Relaxed structures from a DFT study of one Ga atom on free-standing monolayer 1T-SnS2 with one S vacancy in the upper face

They can include metastable forms and reference structures, such as a clean host or a free molecule. Learned potentials proposed many of the starting structures, and made any amorphous part.

A slab (GaS31Sn16, net moment 1 μB), relaxed in r2SCAN+rVV10:
48
Lattice="14.6204 0 0 -7.3102 12.6617 0 0 0 17" pbc="T T F"
S 7.299 8.233 6.361
S 5.433 11.541 6.427
S -5.513 11.594 6.405
S -0.013 2.26 6.501
S -3.674 8.443 6.525
S 3.652 8.44 6.545
S -0.017 8.464 6.544
S -1.826 11.621 6.536
S 3.678 2.127 6.56
S 7.344 2.101 6.61
S 5.471 5.207 6.559
S 9.177 5.195 6.604
S -1.85 5.279 6.613
S 1.828 5.286 6.592
S 1.809 11.629 6.582
S 11.065 2.039 6.754
Sn 7.284 10.356 7.559
Sn 1.835 1.123 7.944
Sn 5.483 1.044 8.043
Sn 5.455 7.316 7.961
Sn 9.154 7.349 7.982
Sn -1.835 7.401 8.028
Sn 1.808 7.392 8.02
Sn -0.015 10.547 8.023
Sn -3.681 10.571 7.951
Sn 3.635 10.558 7.984
Sn 9.152 1.057 8.117
Sn 13 1.062 8.122
Sn 3.642 4.225 8.066
Sn 7.317 4.196 8.063
Sn 10.998 4.211 8.144
Sn -0.01 4.26 8.086
S 8.989 9.596 9.312
S 5.592 9.627 9.377
S 1.831 3.221 9.542
S 5.472 3.16 9.514
S 0.003 6.372 9.511
S 3.684 6.357 9.5
S 7.296 6.365 9.456
S 10.919 6.395 9.521
S -1.879 9.519 9.462
S 1.829 9.467 9.467
S -3.664 12.614 9.471
S -0.036 12.645 9.515
S 9.126 3.179 9.575
S -1.804 3.315 9.63
S 3.455 12.446 9.696
Ga 5.803 12.201 10.639

A slab (GaS31Sn16, net moment 1 μB), relaxed in r2SCAN+rVV10:
48
Lattice="14.6204 0 0 -7.3102 12.6617 0 0 0 17" pbc="T T F"
S 3.868 2.233 6.34
S -5.477 11.596 6.35
S 0.004 2.182 6.417
S -3.665 8.418 6.548
S 7.433 2.121 6.623
S 9.177 5.24 6.637
S -1.861 5.28 6.593
S 1.819 5.27 6.585
S 5.553 5.325 6.582
S -0.028 8.45 6.593
S 3.641 8.436 6.644
S 7.303 8.412 6.588
S -1.854 11.633 6.578
S 5.343 11.557 6.567
S 1.813 11.623 6.674
S 11.116 2.023 6.825
Sn 1.973 1.161 7.418
Sn 7.236 10.538 7.948
Sn 5.559 1.086 7.975
Sn -0.047 4.215 8.007
Sn 3.713 4.285 7.963
Sn -1.836 7.393 8.049
Sn -3.71 10.536 7.953
Sn 7.356 4.23 8.085
Sn 1.811 7.395 8.071
Sn 5.476 7.402 8.1
Sn 9.139 7.382 8.06
Sn -0.012 10.55 8.09
Sn 3.64 10.552 8.133
Sn 9.199 1.037 8.186
Sn 11.002 4.188 8.155
Sn 12.956 0.921 8.356
S 3.375 0.09 9.294
S 1.8 3.005 9.351
S 5.441 3.148 9.463
S 0.003 6.322 9.499
S 3.654 6.275 9.532
S 7.31 6.332 9.545
S -3.662 6.369 9.535
S -5.452 9.533 9.486
S -1.896 9.536 9.488
S 7.221 0.023 9.556
S 9.123 3.173 9.611
S 1.8 9.475 9.563
S 5.457 9.465 9.582
S -1.749 3.33 9.653
S 3.555 12.57 9.706
Ga 1.03 0.871 10.66

A slab (GaS31Sn16, net moment 1 μB), relaxed in r2SCAN+rVV10:
48
Lattice="14.6204 0 0 -7.3102 12.6617 0 0 0 17" pbc="T T F"
S 7.307 8.236 6.354
S -5.449 11.543 6.423
S 5.501 11.594 6.401
S 0 2.256 6.499
S 9.136 5.205 6.546
S -3.665 8.439 6.533
S 3.661 8.444 6.517
S 0.005 8.463 6.533
S 1.813 11.62 6.526
S 7.263 2.1 6.598
S 10.931 2.125 6.551
S 5.429 5.194 6.593
S -1.84 5.283 6.582
S 1.836 5.277 6.605
S -1.823 11.629 6.571
S 3.538 2.036 6.75
Sn 7.324 10.357 7.559
Sn 12.771 1.122 7.94
Sn 9.152 7.314 7.948
Sn 3.668 10.572 7.945
Sn 9.125 1.044 8.033
Sn 5.454 7.348 7.972
Sn -1.821 7.39 8.008
Sn 1.822 7.401 8.018
Sn 0.002 10.546 8.011
Sn -3.649 10.556 7.973
Sn 1.607 1.061 8.127
Sn 5.456 1.056 8.104
Sn 3.608 4.212 8.135
Sn 7.29 4.196 8.05
Sn 10.965 4.225 8.054
Sn -0.004 4.258 8.079
S 5.617 9.595 9.306
S 7.311 6.363 9.445
S 9.019 9.621 9.371
S -1.846 3.222 9.534
S 9.134 3.16 9.502
S -0.017 6.372 9.501
S 3.688 6.395 9.512
S 10.923 6.355 9.488
S -1.842 9.466 9.455
S 1.864 9.519 9.453
S 0.022 12.645 9.503
S 3.647 12.614 9.464
S 5.482 3.178 9.563
S 1.792 3.319 9.624
S -3.46 12.441 9.688
Ga -5.797 12.182 10.646

A slab (GaS31Sn16, net moment 1 μB), relaxed in r2SCAN+rVV10:
48
Lattice="14.6204 0 0 -7.3102 12.6617 0 0 0 17" pbc="T T F"
S -0.087 2.304 6.417
S 7.279 8.217 6.384
S -5.481 11.483 6.379
S 5.485 11.568 6.452
S 7.256 2.084 6.635
S 10.921 2.109 6.599
S 5.418 5.191 6.61
S 9.123 5.21 6.586
S -1.864 5.289 6.623
S 1.813 5.279 6.643
S -3.678 8.44 6.58
S 3.624 8.432 6.563
S -0.018 8.457 6.594
S -1.845 11.612 6.616
S 1.797 11.605 6.577
S 3.591 2.079 6.66
Sn 7.287 10.319 7.615
Sn 1.597 0.988 7.793
Sn 12.767 1.106 7.985
Sn 5.427 7.331 8.007
Sn 9.131 7.332 8.002
Sn -3.679 10.555 8.041
Sn 3.641 10.554 8.003
Sn 5.431 1.037 8.13
Sn 9.113 1.034 8.079
Sn -0.028 4.241 8.093
Sn 3.603 4.193 8.136
Sn 7.28 4.188 8.073
Sn 10.945 4.221 8.088
Sn -1.846 7.392 8.065
Sn 1.8 7.391 8.075
Sn -0.018 10.542 8.068
S 5.576 9.558 9.359
S 8.981 9.579 9.368
S 9.119 3.157 9.541
S 7.286 6.345 9.477
S 10.903 6.35 9.531
S -0.038 6.353 9.542
S 3.666 6.364 9.542
S -1.87 9.481 9.519
S 1.838 9.505 9.512
S 0.002 12.644 9.544
S 3.64 12.604 9.51
S -1.852 3.211 9.562
S 5.457 3.16 9.57
S -3.556 12.539 9.649
S 1.793 3.327 9.671
Ga 1.46 0.837 10.621

A slab (GaS31Sn16, net moment 1 μB), relaxed in r2SCAN+rVV10:
48
Lattice="14.6204 0 0 -7.3102 12.6617 0 0 0 17" pbc="T T F"
Ga 12.873 1.195 6.113
S 7.309 8.232 7.536
S -5.526 11.587 7.593
S 5.442 11.551 7.635
S 3.675 2.122 7.742
S 0.011 2.279 7.667
S 5.47 5.215 7.738
S -3.667 8.443 7.704
S -0.017 8.472 7.734
S 3.632 8.454 7.73
S -1.827 11.623 7.721
S 7.365 2.088 7.811
S 9.192 5.18 7.787
S -1.858 5.277 7.81
S 1.815 5.298 7.774
S 1.817 11.638 7.783
S 11.163 2.005 8.066
Sn 7.286 10.346 8.769
Sn 1.812 1.108 9.127
Sn 5.45 7.344 9.15
Sn -3.683 10.571 9.137
Sn 5.469 1.05 9.226
Sn 3.637 4.229 9.23
Sn 7.311 4.196 9.239
Sn 9.148 7.35 9.153
Sn -1.837 7.416 9.217
Sn 1.814 7.401 9.206
Sn -0.023 10.551 9.212
Sn 3.635 10.563 9.215
Sn -0.018 4.268 9.273
Sn 9.144 1.016 9.352
Sn 10.998 4.236 9.358
Sn 12.969 0.992 9.775
S 5.595 9.562 10.524
S 9.003 9.582 10.499
S 7.303 6.356 10.629
S -3.68 12.615 10.65
S 1.823 3.222 10.707
S 5.464 3.164 10.692
S -0.001 6.385 10.695
S 3.677 6.354 10.675
S 10.913 6.414 10.711
S -1.883 9.525 10.653
S 1.818 9.487 10.67
S -0.064 12.64 10.716
S 9.131 3.171 10.754
S -1.81 3.383 10.887
S 3.515 12.516 10.857

A slab (GaS31Sn16, net moment 1 μB), relaxed in r2SCAN+rVV10:
48
Lattice="14.6204 0 0 -7.3102 12.6617 0 0 0 17" pbc="T T F"
Ga 5.408 9.48 6.069
S 3.841 2.234 7.664
S 5.302 11.439 7.719
S -5.497 11.648 7.748
S 0.031 2.151 7.777
S -1.856 11.609 7.824
S 7.397 2.129 7.885
S -1.858 5.261 7.895
S 1.807 5.287 7.857
S 9.159 5.276 7.939
S 5.528 5.356 7.893
S -3.689 8.427 7.864
S -0.047 8.418 7.857
S 3.631 8.42 7.893
S 7.277 8.514 7.948
S 1.785 11.602 7.897
S 11.09 2.026 8.064
Sn 2.004 1.193 8.899
Sn 5.526 1.065 9.271
Sn -0.017 4.19 9.317
Sn 3.676 4.272 9.289
Sn -1.853 7.381 9.339
Sn -0.042 10.545 9.319
Sn -3.702 10.569 9.276
Sn 9.163 1.038 9.407
Sn 7.336 4.231 9.368
Sn 10.99 4.184 9.423
Sn 1.755 7.358 9.354
Sn 5.472 7.409 9.424
Sn 9.154 7.403 9.403
Sn 3.594 10.55 9.378
Sn 7.212 10.682 9.392
Sn 12.911 0.961 9.634
S 3.521 0.082 10.632
S 1.846 3.057 10.667
S 7.241 0.006 10.798
S 5.464 3.168 10.755
S -3.655 6.341 10.842
S -0.024 6.302 10.805
S 3.626 6.311 10.811
S 7.307 6.351 10.845
S -5.444 9.53 10.809
S -1.876 9.522 10.768
S 1.772 9.458 10.793
S 9.123 3.163 10.867
S -1.773 3.257 10.917
S 5.375 9.474 10.875
S 3.502 12.549 10.931

A slab (GaS31Sn16, net moment 1 μB), relaxed in r2SCAN+rVV10:
48
Lattice="14.6204 0 0 -7.3102 12.6617 0 0 0 17" pbc="T T F"
Ga -0.161 0.303 6.108
S 7.315 8.223 7.572
S 5.478 11.54 7.63
S -5.55 11.607 7.61
S 0.043 2.266 7.679
S -3.651 8.45 7.747
S 3.651 2.106 7.825
S 7.358 2.094 7.839
S 5.469 5.212 7.786
S 9.191 5.183 7.807
S -1.834 5.287 7.842
S 1.825 5.299 7.832
S -0.007 8.471 7.789
S 3.642 8.451 7.776
S -1.82 11.621 7.767
S 1.825 11.627 7.808
S 11.138 2.018 8.028
Sn 7.284 10.33 8.812
Sn 5.459 7.339 9.192
Sn 9.162 7.338 9.181
Sn -3.644 10.565 9.203
Sn 9.182 1.046 9.347
Sn 1.789 1.121 9.257
Sn 5.483 1.055 9.274
Sn 3.647 4.227 9.289
Sn 7.324 4.194 9.28
Sn -0.009 4.285 9.334
Sn -1.829 7.406 9.26
Sn 1.824 7.404 9.262
Sn -0.003 10.562 9.255
Sn 3.631 10.564 9.259
Sn 11.001 4.197 9.35
Sn 12.956 1.01 9.653
S 9.009 9.591 10.524
S 5.605 9.562 10.561
S 5.476 3.169 10.743
S 3.689 6.36 10.727
S 7.314 6.361 10.666
S 10.927 6.392 10.729
S -1.865 9.519 10.703
S 1.833 9.494 10.722
S -3.655 12.606 10.712
S -0.027 12.654 10.739
S 1.83 3.239 10.784
S 9.136 3.177 10.792
S 0.004 6.389 10.753
S -1.803 3.348 10.892
S 3.551 12.535 10.857

A slab (GaS31Sn16, net moment 1 μB), relaxed in r2SCAN+rVV10:
48
Lattice="14.6204 0 0 -7.3102 12.6617 0 0 0 17" pbc="T T F"
S 7.303 8.254 6.627
S 0.001 2.266 6.696
S -5.513 11.581 6.693
S 5.457 11.573 6.666
S 3.653 2.118 6.836
S 5.459 5.227 6.818
S -3.652 8.443 6.804
S -0.013 8.468 6.835
S 3.649 8.472 6.824
S -1.824 11.616 6.817
S 7.331 2.096 6.873
S 11.007 2.085 6.918
S 9.171 5.207 6.85
S -1.846 5.28 6.894
S 1.817 5.285 6.864
S 1.82 11.631 6.869
Ga 12.95 1.018 7.711
Sn 7.301 10.354 7.869
Sn 1.809 1.11 8.224
Sn 9.161 7.346 8.244
Sn 5.455 7.35 8.233
Sn -3.668 10.565 8.244
Sn 5.474 1.048 8.313
Sn 3.637 4.231 8.319
Sn 7.303 4.206 8.303
Sn -1.831 7.399 8.321
Sn 1.813 7.402 8.298
Sn -0.011 10.555 8.313
Sn 3.653 10.589 8.301
Sn 9.167 1.06 8.374
Sn -0.02 4.23 8.354
Sn 10.984 4.19 8.379
S 5.612 9.605 9.616
S 9.016 9.572 9.601
S 7.297 6.364 9.71
S -3.668 12.618 9.747
S 1.819 3.213 9.806
S 5.463 3.173 9.772
S 9.119 3.181 9.811
S 0.01 6.367 9.783
S 3.681 6.364 9.761
S 10.92 6.376 9.782
S -1.868 9.516 9.754
S 1.836 9.489 9.761
S -0.033 12.659 9.783
S -1.84 3.415 10.014
S 3.467 12.531 9.984
Sn 13.168 0.854 10.373

A slab (GaS31Sn16, net moment 1 μB), relaxed in r2SCAN+rVV10:
48
Lattice="14.6204 0 0 -7.3102 12.6617 0 0 0 17" pbc="T T F"
S -5.517 11.412 6.591
S -0.139 2.548 6.668
S 7.28 8.071 6.845
Ga 0.256 0.425 6.934
S 5.696 11.718 6.965
S -3.643 8.39 7.054
S 9.176 5.143 7.185
S 5.435 5.172 7.187
S -1.883 5.305 7.211
S 1.847 5.305 7.223
S 3.643 8.448 7.158
S 0.004 8.487 7.162
S -1.756 11.679 7.153
S 7.339 2.085 7.285
S 1.838 11.672 7.263
S 3.573 2.053 7.36
S 11.101 2.004 7.532
Sn 7.325 10.196 7.987
Sn 9.162 7.313 8.493
Sn -3.63 10.555 8.475
Sn -0.038 4.258 8.645
Sn 5.43 7.317 8.556
Sn -1.831 7.403 8.613
Sn 1.814 7.402 8.637
Sn 5.495 1.067 8.723
Sn 3.638 4.229 8.714
Sn 7.301 4.2 8.711
Sn 0 10.563 8.654
Sn 9.143 1.067 8.831
Sn 10.957 4.227 8.768
Sn 3.613 10.557 8.75
Sn 1.891 1.094 9.059
Sn 12.784 1.093 9.328
S 8.977 9.615 9.774
S 5.678 9.542 9.866
S 7.308 6.405 10.028
S -1.886 9.504 10.045
S -0.006 6.386 10.098
S 3.676 6.368 10.125
S 10.89 6.44 10.097
S 1.806 9.464 10.146
S 5.447 3.171 10.196
S 1.765 3.292 10.245
S -3.579 12.539 10.207
S -0.044 12.645 10.188
S 9.107 3.207 10.252
S -1.835 3.487 10.34
S 3.473 12.552 10.409

A slab (GaS31Sn16, net moment 1 μB), relaxed in r2SCAN+rVV10:
48
Lattice="14.6204 0 0 -7.3102 12.6617 0 0 0 17" pbc="T T F"
S 0.019 2.161 6.446
S 3.82 2.284 6.378
S 5.258 11.618 6.415
S -5.391 11.7 6.375
S 7.344 2.189 6.581
S 10.927 2.182 6.592
S -1.857 5.337 6.571
S 1.804 5.34 6.558
S 5.508 5.409 6.607
S 9.117 5.37 6.63
S -3.685 8.487 6.612
S -0.038 8.482 6.589
S 3.63 8.485 6.639
S -1.855 11.659 6.575
S 1.783 11.665 6.617
S 7.29 8.547 6.659
Sn 2.004 1.225 7.608
Sn 7.239 10.819 7.796
Sn 5.51 1.121 7.997
Sn 12.718 1.087 7.98
Sn -0.025 4.264 7.997
Sn 3.659 4.329 8.002
Sn -3.686 10.604 8.036
Sn 9.111 1.106 8.083
Sn 7.307 4.296 8.069
Sn 10.955 4.285 8.073
Sn -1.844 7.439 8.063
Sn 1.793 7.441 8.07
Sn 5.464 7.477 8.134
Sn 9.112 7.472 8.128
Sn -0.031 10.598 8.059
Sn 3.608 10.599 8.089
S 3.488 0.128 9.364
S 1.803 3.085 9.353
S 7.247 0.078 9.526
S -1.802 3.24 9.503
S 5.443 3.212 9.473
S 9.12 3.219 9.535
S -0.018 6.35 9.507
S 3.614 6.336 9.538
S -3.653 6.369 9.539
S -1.851 9.573 9.514
S 1.773 9.551 9.537
S 10.898 0.032 9.558
S 7.286 6.388 9.568
S -5.339 9.502 9.648
S 5.305 9.475 9.67
Ga 7.3 10.997 10.625

A slab (GaS31Sn16, net moment 1 μB), relaxed in r2SCAN+rVV10:
48
Lattice="14.6204 0 0 -7.3102 12.6617 0 0 0 17" pbc="T T F"
S 5.445 11.504 6.367
S 10.8 2.23 6.564
S 7.327 8.33 6.709
S 3.624 8.361 6.706
S 7.137 2.134 6.78
S 5.421 5.216 6.815
S 9.114 5.275 6.823
S -0.004 8.456 6.825
S -5.375 11.647 6.793
S 1.861 11.655 6.758
S -0.188 2.11 6.88
S 1.774 5.231 6.87
S -1.808 5.273 6.888
S -3.641 8.446 6.862
S -1.846 11.629 6.885
S 3.439 2.028 7.042
Ga 12.534 0.93 7.263
Sn 3.737 10.516 8.045
Sn 7.338 10.48 7.992
Sn 9.032 1.138 8.076
Sn 5.466 7.349 8.209
Sn 7.26 4.229 8.269
Sn 10.956 4.22 8.271
Sn -1.827 7.407 8.337
Sn 1.819 7.397 8.266
Sn 9.148 7.375 8.291
Sn 0.005 10.564 8.302
Sn 5.383 1.044 8.382
Sn -0.019 4.224 8.39
Sn 3.59 4.191 8.367
Sn -3.671 10.56 8.351
Sn 1.589 0.955 8.582
S 11.539 0.183 9.282
S 5.459 9.519 9.592
S 7.415 0.053 9.717
S 9.142 3.1 9.676
S 7.284 6.329 9.721
S 3.668 6.378 9.732
S 9.088 9.486 9.725
S 1.949 9.595 9.657
S 5.49 3.17 9.8
S 10.932 6.309 9.775
S 0.028 6.411 9.782
S -1.819 9.508 9.792
S 1.765 3.3 9.928
S -3.613 12.591 9.909
S -1.809 3.332 9.958
Sn 13.632 0.997 10.633

A slab (GaS31Sn16, net moment 1 μB), relaxed in r2SCAN+rVV10:
48
Lattice="14.6204 0 0 -7.3102 12.6617 0 0 0 17" pbc="T T F"
S -0.117 2.201 6.377
S 10.744 2.224 6.383
S -5.369 11.463 6.413
S 5.439 11.657 6.45
S 7.192 2.125 6.609
S -1.851 5.285 6.578
S 1.812 5.286 6.614
S 5.421 5.271 6.633
S 9.062 5.325 6.583
S -3.673 8.431 6.618
S -0.007 8.446 6.591
S 3.627 8.444 6.575
S 7.275 8.433 6.596
S -1.843 11.622 6.64
S 1.793 11.613 6.561
S 3.583 2.099 6.66
Sn 12.569 1.181 7.614
Sn 1.641 0.916 7.793
Sn 9.051 1.064 8.005
Sn -0.021 4.227 8.039
Sn 10.903 4.271 7.999
Sn 7.331 10.535 7.984
Sn 3.639 10.567 8.001
Sn 5.421 1.053 8.135
Sn 3.602 4.213 8.129
Sn 7.255 4.24 8.072
Sn -1.844 7.395 8.061
Sn 1.799 7.404 8.066
Sn 5.441 7.405 8.076
Sn 9.116 7.397 8.085
Sn -3.663 10.545 8.088
Sn -0.021 10.553 8.071
S 11.053 0.078 9.357
S 12.775 3.018 9.367
S 7.333 0.021 9.54
S 9.126 3.167 9.475
S -0.046 6.331 9.516
S 7.282 6.348 9.538
S 10.939 6.297 9.528
S 3.629 6.371 9.542
S -1.839 9.481 9.538
S 1.828 9.53 9.51
S 5.415 9.541 9.507
S 5.454 3.175 9.57
S 1.757 3.342 9.648
S -5.466 9.482 9.559
S -3.545 12.577 9.669
Ga 1.449 0.877 10.623
